Relaxed crystal structures

Ag3PSe4 (Pmn21), relaxed in r2SCANh:
{"group": "Pmn2_1", "cell": {"a": 7.983, "b": 7.316, "c": 6.706}, "sites": [["Ag", "2a", 0, 0.1607, 0], ["Ag", "4b", 0.2101, 0.2816, 0.3891], ["P", "2a", 0, 0.8002, 0.4185], ["Se", "2a", 0, 0.0677, 0.5737], ["Se", "2a", 0, 0.8101, 0.0883], ["Se", "4b", 0.2239, 0.6403, 0.5143]]}

Ag24SbP7Se32 (Cm), relaxed in r2SCANh:
{"group": "Cm", "cell": {"a": 19.881, "b": 16.086, "c": 13.532, "beta": 132.66}, "sites": [["Ag", "2a", 0, 0, 0], ["Ag", "2a", 0, 0, 0.4997], ["Ag", "2a", 0.4697, 0, 0.4334], ["Ag", "2a", 0.4737, 0, 0.9436], ["Ag", "4b", 0.0459, 0.3798, 0.736], ["Ag", "4b", 0.049, 0.3763, 0.2371], ["Ag", "4b", 0.0528, 0.0987, 0.2423], ["Ag", "4b", 0.0602, 0.0998, 0.748], ["Ag", "4b", 0.2571, 0.3567, 0.7061], ["Ag", "4b", 0.2591, 0.3565, 0.1909], ["Ag", "4b", 0.2702, 0.1483, 0.2115], ["Ag", "4b", 0.271, 0.1478, 0.7099], ["Ag", "4b", 0.326, 0.252, 0.0706], ["Ag", "4b", 0.3316, 0.2446, 0.5708], ["Sb", "2a", 0.81, 0, 0.5132], ["P", "2a", 0.3094, 0, 0.5121], ["P", "2a", 0.3136, 0, 0.0161], ["P", "2a", 0.8081, 0, 0.0068], ["P", "4b", 0.0055, 0.2488, 0.4606], ["P", "4b", 0.0075, 0.2497, 0.9622], ["Se", "2a", 0.303, 0, 0.3417], ["Se", "2a", 0.3045, 0, 0.8432], ["Se", "2a", 0.4476, 0, 0.7159], ["Se", "2a", 0.4536, 0, 0.2171], ["Se", "2a", 0.8204, 0, 0.3397], ["Se", "2a", 0.8208, 0, 0.8563], ["Se", "2a", 0.9393, 0, 0.2198], ["Se", "2a", 0.9596, 0, 0.7515], ["Se", "4b", 0.0001, 0.2419, 0.2916], ["Se", "4b", 0.0041, 0.2426, 0.7947], ["Se", "4b", 0.0759, 0.3655, 0.5762], ["Se", "4b", 0.0807, 0.3658, 0.0783], ["Se", "4b", 0.092, 0.1417, 0.5961], ["Se", "4b", 0.0923, 0.1428, 0.0988], ["Se", "4b", 0.2227, 0.3744, 0.4806], ["Se", "4b", 0.2264, 0.3886, 0.9704], ["Se", "4b", 0.2306, 0.1102, 0.4856], ["Se", "4b", 0.2356, 0.1106, 0.9917], ["Se", "4b", 0.3706, 0.2583, 0.4012], ["Se", "4b", 0.3736, 0.2535, 0.9061]]}

Ag24TaP7Se32 (Cm), relaxed in r2SCANh:
{"group": "Cm", "cell": {"a": 19.856, "b": 16.158, "c": 13.674, "beta": 133.52}, "sites": [["Ag", "2a", 0, 0, 0], ["Ag", "2a", 0.0028, 0, 0.5094], ["Ag", "2a", 0.4577, 0, 0.9236], ["Ag", "2a", 0.4676, 0, 0.4218], ["Ag", "4b", 0.1218, 0.242, 0.3627], ["Ag", "4b", 0.1323, 0.2519, 0.8746], ["Ag", "4b", 0.1914, 0.1398, 0.215], ["Ag", "4b", 0.192, 0.1403, 0.7137], ["Ag", "4b", 0.2137, 0.3675, 0.7439], ["Ag", "4b", 0.2178, 0.3699, 0.23], ["Ag", "4b", 0.4044, 0.0999, 0.1788], ["Ag", "4b", 0.409, 0.3721, 0.6793], ["Ag", "4b", 0.4109, 0.0974, 0.6819], ["Ag", "4b", 0.4209, 0.3743, 0.1925], ["Ta", "2a", 0.6507, 0, 0.4037], ["P", "2a", 0.1485, 0, 0.9067], ["P", "2a", 0.1538, 0, 0.4117], ["P", "2a", 0.6556, 0, 0.9166], ["P", "4b", 0.4587, 0.2494, 0.9642], ["P", "4b", 0.4634, 0.2472, 0.4711], ["Se", "2a", 0.0046, 0, 0.7069], ["Se", "2a", 0.0116, 0, 0.2088], ["Se", "2a", 0.1659, 0, 0.0856], ["Se", "2a", 0.1663, 0, 0.586], ["Se", "2a", 0.5035, 0, 0.172], ["Se", "2a", 0.5232, 0, 0.7014], ["Se", "2a", 0.6395, 0, 0.0621], ["Se", "2a", 0.6484, 0, 0.5772], ["Se", "4b", 0.0994, 0.257, 0.0398], ["Se", "4b", 0.103, 0.2607, 0.5431], ["Se", "4b", 0.2248, 0.1114, 0.9305], ["Se", "4b", 0.23, 0.1116, 0.4368], ["Se", "4b", 0.2317, 0.3765, 0.4354], ["Se", "4b", 0.2367, 0.3879, 0.9545], ["Se", "4b", 0.3715, 0.1457, 0.8212], ["Se", "4b", 0.3748, 0.142, 0.3309], ["Se", "4b", 0.3905, 0.3673, 0.8512], ["Se", "4b", 0.3967, 0.3653, 0.3569], ["Se", "4b", 0.4542, 0.2399, 0.1217], ["Se", "4b", 0.4627, 0.2403, 0.6317]]}

Ag24SbP7Se32 (Cm), relaxed in HSEsol:
{"group": "Cm", "cell": {"a": 19.565, "b": 16.132, "c": 13.503, "beta": 133.52}, "sites": [["Ag", "2a", 0, 0, 0], ["Ag", "2a", 0.0006, 0, 0.4969], ["Ag", "2a", 0.441, 0, 0.4879], ["Ag", "2a", 0.4442, 0, 0.9894], ["Ag", "4b", 0.1089, 0.2446, 0.8669], ["Ag", "4b", 0.1118, 0.2512, 0.3684], ["Ag", "4b", 0.1746, 0.1367, 0.1584], ["Ag", "4b", 0.1758, 0.1386, 0.6635], ["Ag", "4b", 0.2124, 0.3768, 0.692], ["Ag", "4b", 0.2129, 0.3784, 0.2044], ["Ag", "4b", 0.387, 0.0986, 0.6222], ["Ag", "4b", 0.3956, 0.0961, 0.1312], ["Ag", "4b", 0.4043, 0.3689, 0.1407], ["Ag", "4b", 0.4066, 0.3718, 0.6434], ["Sb", "2a", 0.6414, 0, 0.8911], ["P", "2a", 0.1371, 0, 0.388], ["P", "2a", 0.141, 0, 0.8912], ["P", "2a", 0.6451, 0, 0.3915], ["P", "4b", 0.4496, 0.2479, 0.9494], ["P", "4b", 0.4514, 0.2467, 0.4518], ["Se", "2a", 0.1622, 0, 0.7501], ["Se", "2a", 0.1628, 0, 0.2519], ["Se", "2a", 0.4879, 0, 0.8276], ["Se", "2a", 0.51, 0, 0.3385], ["Se", "2a", 0.6238, 0, 0.6898], ["Se", "2a", 0.6265, 0, 0.2098], ["Se", "2a", 0.9902, 0, 0.2926], ["Se", "2a", 0.9953, 0, 0.8008], ["Se", "4b", 0.093, 0.2624, 0.1536], ["Se", "4b", 0.0943, 0.2655, 0.6566], ["Se", "4b", 0.2093, 0.1139, 0.512], ["Se", "4b", 0.2153, 0.113, 0.0158], ["Se", "4b", 0.2229, 0.3854, 0.5114], ["Se", "4b", 0.2261, 0.3713, 0.0265], ["Se", "4b", 0.3582, 0.1445, 0.4122], ["Se", "4b", 0.359, 0.145, 0.9146], ["Se", "4b", 0.3868, 0.3683, 0.9331], ["Se", "4b", 0.3902, 0.3677, 0.4373], ["Se", "4b", 0.4421, 0.2388, 0.7791], ["Se", "4b", 0.4455, 0.2369, 0.2834]]}

Ag24NbP7Se32 (Cm), relaxed in r2SCANh:
{"group": "Cm", "cell": {"a": 19.822, "b": 16.143, "c": 13.651, "beta": 133.31}, "sites": [["Ag", "2a", 0, 0, 0], ["Ag", "2a", 0.0039, 0, 0.5117], ["Ag", "2a", 0.4628, 0, 0.9318], ["Ag", "2a", 0.4776, 0, 0.4264], ["Ag", "4b", 0.1264, 0.2416, 0.3664], ["Ag", "4b", 0.1387, 0.2533, 0.8748], ["Ag", "4b", 0.1963, 0.1413, 0.221], ["Ag", "4b", 0.1968, 0.1414, 0.7194], ["Ag", "4b", 0.2141, 0.3642, 0.7493], ["Ag", "4b", 0.2187, 0.3652, 0.2312], ["Ag", "4b", 0.4067, 0.1, 0.183], ["Ag", "4b", 0.4097, 0.3728, 0.6818], ["Ag", "4b", 0.4155, 0.0974, 0.6868], ["Ag", "4b", 0.4282, 0.3732, 0.2018], ["Nb", "2a", 0.6539, 0, 0.4098], ["P", "2a", 0.1513, 0, 0.911], ["P", "2a", 0.1577, 0, 0.4168], ["P", "2a", 0.66, 0, 0.9244], ["P", "4b", 0.4618, 0.2494, 0.968], ["P", "4b", 0.4663, 0.247, 0.4758], ["Se", "2a", 0.0078, 0, 0.7116], ["Se", "2a", 0.016, 0, 0.2141], ["Se", "2a", 0.1669, 0, 0.0885], ["Se", "2a", 0.168, 0, 0.5894], ["Se", "2a", 0.5065, 0, 0.178], ["Se", "2a", 0.5291, 0, 0.709], ["Se", "2a", 0.6442, 0, 0.0704], ["Se", "2a", 0.6576, 0, 0.5901], ["Se", "4b", 0.1012, 0.2549, 0.039], ["Se", "4b", 0.1055, 0.2604, 0.5459], ["Se", "4b", 0.2286, 0.111, 0.9355], ["Se", "4b", 0.2345, 0.3764, 0.4386], ["Se", "4b", 0.2346, 0.1114, 0.4426], ["Se", "4b", 0.2427, 0.3885, 0.9641], ["Se", "4b", 0.3756, 0.1449, 0.8265], ["Se", "4b", 0.3795, 0.1402, 0.3389], ["Se", "4b", 0.3914, 0.3668, 0.8545], ["Se", "4b", 0.3988, 0.3645, 0.3606], ["Se", "4b", 0.4586, 0.239, 0.1272], ["Se", "4b", 0.4668, 0.2412, 0.638]]}

Ag24AsP7Se32 (Cm), relaxed in r2SCANh:
{"group": "Cm", "cell": {"a": 19.877, "b": 15.984, "c": 13.422, "beta": 132.46}, "sites": [["Ag", "2a", 0, 0, 0], ["Ag", "2a", 0.0004, 0, 0.5013], ["Ag", "2a", 0.4938, 0, 0.4896], ["Ag", "2a", 0.4951, 0, 0.9928], ["Ag", "4b", 0.0555, 0.3944, 0.748], ["Ag", "4b", 0.0558, 0.3923, 0.2474], ["Ag", "4b", 0.0573, 0.1032, 0.2491], ["Ag", "4b", 0.0605, 0.1039, 0.7534], ["Ag", "4b", 0.2732, 0.3543, 0.7176], ["Ag", "4b", 0.2741, 0.3549, 0.2134], ["Ag", "4b", 0.2765, 0.1463, 0.22], ["Ag", "4b", 0.2762, 0.146, 0.7189], ["Ag", "4b", 0.3359, 0.2482, 0.5852], ["Ag", "4b", 0.3358, 0.2508, 0.0848], ["As", "2a", 0.8174, 0, 0.5238], ["P", "2a", 0.3158, 0, 0.5231], ["P", "2a", 0.3176, 0, 0.025], ["P", "2a", 0.8162, 0, 0.0212], ["P", "4b", 0.0156, 0.2496, 0.473], ["P", "4b", 0.016, 0.2502, 0.9727], ["Se", "2a", 0.3191, 0, 0.3613], ["Se", "2a", 0.3201, 0, 0.8624], ["Se", "2a", 0.4495, 0, 0.7339], ["Se", "2a", 0.4519, 0, 0.2349], ["Se", "2a", 0.8233, 0, 0.8635], ["Se", "2a", 0.8237, 0, 0.3562], ["Se", "2a", 0.9489, 0, 0.233], ["Se", "2a", 0.9574, 0, 0.747], ["Se", "4b", 0.0108, 0.2484, 0.3033], ["Se", "4b", 0.011, 0.2494, 0.8027], ["Se", "4b", 0.0939, 0.3624, 0.5991], ["Se", "4b", 0.0953, 0.3625, 0.099], ["Se", "4b", 0.0973, 0.1395, 0.1028], ["Se", "4b", 0.0973, 0.139, 0.6031], ["Se", "4b", 0.2331, 0.3828, 0.4896], ["Se", "4b", 0.2358, 0.1113, 0.4917], ["Se", "4b", 0.2357, 0.3882, 0.9876], ["Se", "4b", 0.2384, 0.1118, 0.9947], ["Se", "4b", 0.382, 0.2522, 0.417], ["Se", "4b", 0.3829, 0.2505, 0.9182]]}

Ag24P7NSe32 (Cm), relaxed in r2SCANh:
{"group": "Cm", "cell": {"a": 19.734, "b": 15.891, "c": 13.357, "beta": 132.48}, "sites": [["Ag", "2a", 0, 0, 0], ["Ag", "2a", 0.0035, 0, 0.4966], ["Ag", "2a", 0.4841, 0, 0.4799], ["Ag", "2a", 0.4895, 0, 0.9936], ["Ag", "4b", 0.046, 0.4012, 0.3515], ["Ag", "4b", 0.0575, 0.0981, 0.861], ["Ag", "4b", 0.0574, 0.393, 0.8636], ["Ag", "4b", 0.0631, 0.1045, 0.3666], ["Ag", "4b", 0.2707, 0.3564, 0.8273], ["Ag", "4b", 0.2715, 0.3571, 0.3332], ["Ag", "4b", 0.2778, 0.1411, 0.3217], ["Ag", "4b", 0.2781, 0.1409, 0.8435], ["Ag", "4b", 0.3319, 0.2423, 0.0861], ["Ag", "4b", 0.338, 0.2528, 0.5934], ["P", "2a", 0.3178, 0, 0.6025], ["P", "2a", 0.8115, 0, 0.6055], ["P", "2a", 0.8182, 0, 0.1115], ["P", "4b", 0.0132, 0.2509, 0.056], ["P", "4b", 0.017, 0.2489, 0.5588], ["N", "2a", 0.3107, 0, 0.1004], ["Se", "2a", 0.3133, 0, 0.2529], ["Se", "2a", 0.3161, 0, 0.7666], ["Se", "2a", 0.4315, 0, 0.1475], ["Se", "2a", 0.4542, 0, 0.6648], ["Se", "2a", 0.8227, 0, 0.7819], ["Se", "2a", 0.8258, 0, 0.2845], ["Se", "2a", 0.9428, 0, 0.6524], ["Se", "2a", 0.952, 0, 0.1655], ["Se", "4b", 0.0093, 0.2498, 0.2175], ["Se", "4b", 0.0148, 0.2466, 0.7228], ["Se", "4b", 0.0921, 0.3637, 0.5851], ["Se", "4b", 0.0924, 0.3646, 0.0883], ["Se", "4b", 0.0952, 0.1408, 0.0855], ["Se", "4b", 0.101, 0.139, 0.5933], ["Se", "4b", 0.23, 0.3873, 0.4793], ["Se", "4b", 0.2385, 0.1007, 0.9869], ["Se", "4b", 0.2379, 0.3867, 0.9843], ["Se", "4b", 0.2399, 0.1126, 0.4731], ["Se", "4b", 0.3779, 0.2483, 0.8448], ["Se", "4b", 0.3823, 0.2565, 0.3477]]}
